Relaxed structures: monolayer BiOI on Rh(100)

The learned potential PET-MAD placed the sheet on the contact. DFT then relaxed the sheet and the contact's outer planes.

The sheet on a slab of the contact (Bi8I8O8Rh45), relaxed in r2SCAN+rVV10:
69
Lattice="7.9689 0 0 0 7.9689 0 0 0 30.3109" pbc="T T F"
Rh 0 0 7.073
Rh 2.656 0 7.073
Rh 5.313 0 7.073
Rh 0 2.656 7.073
Rh 2.656 2.656 7.073
Rh 5.313 2.656 7.073
Rh 0 5.313 7.073
Rh 2.656 5.313 7.073
Rh 5.313 5.313 7.073
Rh 1.328 1.328 8.906
Rh 3.985 1.328 8.906
Rh 6.641 1.328 8.906
Rh 1.328 3.985 8.906
Rh 3.985 3.985 8.906
Rh 6.641 3.985 8.906
Rh 1.328 6.641 8.906
Rh 3.985 6.641 8.906
Rh 6.641 6.641 8.906
Rh 0 0 10.825
Rh 2.656 0 10.825
Rh 5.313 0 10.825
Rh 0 2.656 10.825
Rh 2.656 2.656 10.825
Rh 5.313 2.656 10.825
Rh 0 5.313 10.825
Rh 2.656 5.313 10.825
Rh 5.313 5.313 10.825
Rh 1.328 1.328 12.733
Rh 3.985 1.328 12.733
Rh 6.641 1.328 12.733
Rh 1.328 3.985 12.733
Rh 3.985 3.985 12.733
Rh 6.641 3.985 12.733
Rh 1.328 6.641 12.733
Rh 3.985 6.641 12.733
Rh 6.641 6.641 12.733
Rh 2.675 0.019 14.589
Rh 5.312 0.027 14.587
Rh 7.95 0.02 14.589
Rh 2.683 2.656 14.587
Rh 5.312 2.656 14.579
Rh 7.941 2.657 14.587
Rh 2.676 5.293 14.589
Rh 5.313 5.285 14.587
Rh 7.95 5.294 14.589
I 1.328 6.635 16.705
I 1.325 2.65 16.973
I 5.311 6.636 16.973
I 5.309 2.651 17.149
Bi 3.308 0.649 18.873
Bi 7.31 0.649 18.873
Bi 3.308 4.651 18.873
Bi 7.31 4.651 18.873
O 1.325 0.648 20.088
O 5.31 0.649 20.072
O 3.308 2.65 20.072
O 7.31 2.65 20.072
O 1.325 4.651 20.088
O 5.31 4.651 20.072
O 3.308 6.634 20.088
O 7.311 6.634 20.088
Bi 1.325 2.65 21.32
Bi 5.31 2.65 21.306
Bi 1.325 6.634 21.335
Bi 5.309 6.634 21.32
I 3.322 0.663 23.161
I 7.296 0.663 23.161
I 3.322 4.637 23.161
I 7.296 4.637 23.161

The sheet on a slab of the contact (Bi8I8O8Rh54), relaxed in r2SCAN+rVV10:
78
Lattice="7.9689 0 0 0 7.9689 0 0 0 32.2285" pbc="T T F"
Rh 1.328 1.328 7.076
Rh 3.985 1.328 7.076
Rh 6.641 1.328 7.076
Rh 1.328 3.985 7.076
Rh 3.985 3.985 7.076
Rh 6.641 3.985 7.076
Rh 1.328 6.641 7.076
Rh 3.985 6.641 7.076
Rh 6.641 6.641 7.076
Rh 0 0 8.909
Rh 2.656 0 8.909
Rh 5.313 0 8.909
Rh 0 2.656 8.909
Rh 2.656 2.656 8.909
Rh 5.313 2.656 8.909
Rh 0 5.313 8.909
Rh 2.656 5.313 8.909
Rh 5.313 5.313 8.909
Rh 1.328 1.328 10.811
Rh 3.985 1.328 10.811
Rh 6.641 1.328 10.811
Rh 1.328 3.985 10.811
Rh 3.985 3.985 10.811
Rh 6.641 3.985 10.811
Rh 1.328 6.641 10.811
Rh 3.985 6.641 10.811
Rh 6.641 6.641 10.811
Rh 0 0 12.728
Rh 2.656 0 12.728
Rh 5.313 0 12.728
Rh 0 2.656 12.728
Rh 2.656 2.656 12.728
Rh 5.313 2.656 12.728
Rh 0 5.313 12.728
Rh 2.656 5.313 12.728
Rh 5.313 5.313 12.728
Rh 1.328 1.328 14.626
Rh 3.985 1.328 14.626
Rh 6.641 1.328 14.626
Rh 1.328 3.985 14.626
Rh 3.985 3.985 14.626
Rh 6.641 3.985 14.626
Rh 1.328 6.641 14.626
Rh 3.985 6.641 14.626
Rh 6.641 6.641 14.626
Rh 0 0 16.468
Rh 5.338 0 16.481
Rh -0.001 2.631 16.48
Rh 2.641 2.641 16.474
Rh 5.327 2.641 16.474
Rh 0 5.337 16.481
Rh 2.642 5.326 16.474
Rh 5.327 5.328 16.474
Rh 2.632 7.968 16.481
I 3.984 3.974 18.65
I 0 3.973 18.88
I 3.982 7.958 18.88
I 7.968 7.956 19.048
Bi 2.002 1.99 20.796
Bi 5.967 1.99 20.796
Bi 2.002 5.955 20.797
Bi 5.967 5.955 20.797
O 0.001 1.988 21.995
O 3.985 1.987 22.011
O 2 3.972 22.012
O 5.969 3.972 22.012
O 0.001 5.955 21.995
O 3.985 5.955 22.012
O 2.001 7.957 21.995
O 5.968 7.957 21.995
Bi 0 3.972 23.241
Bi 0 7.957 23.226
Bi 3.985 7.957 23.241
Bi 3.985 3.972 23.258
I 1.986 1.973 25.077
I 5.981 1.972 25.077
I 1.986 5.967 25.077
I 5.98 5.967 25.077
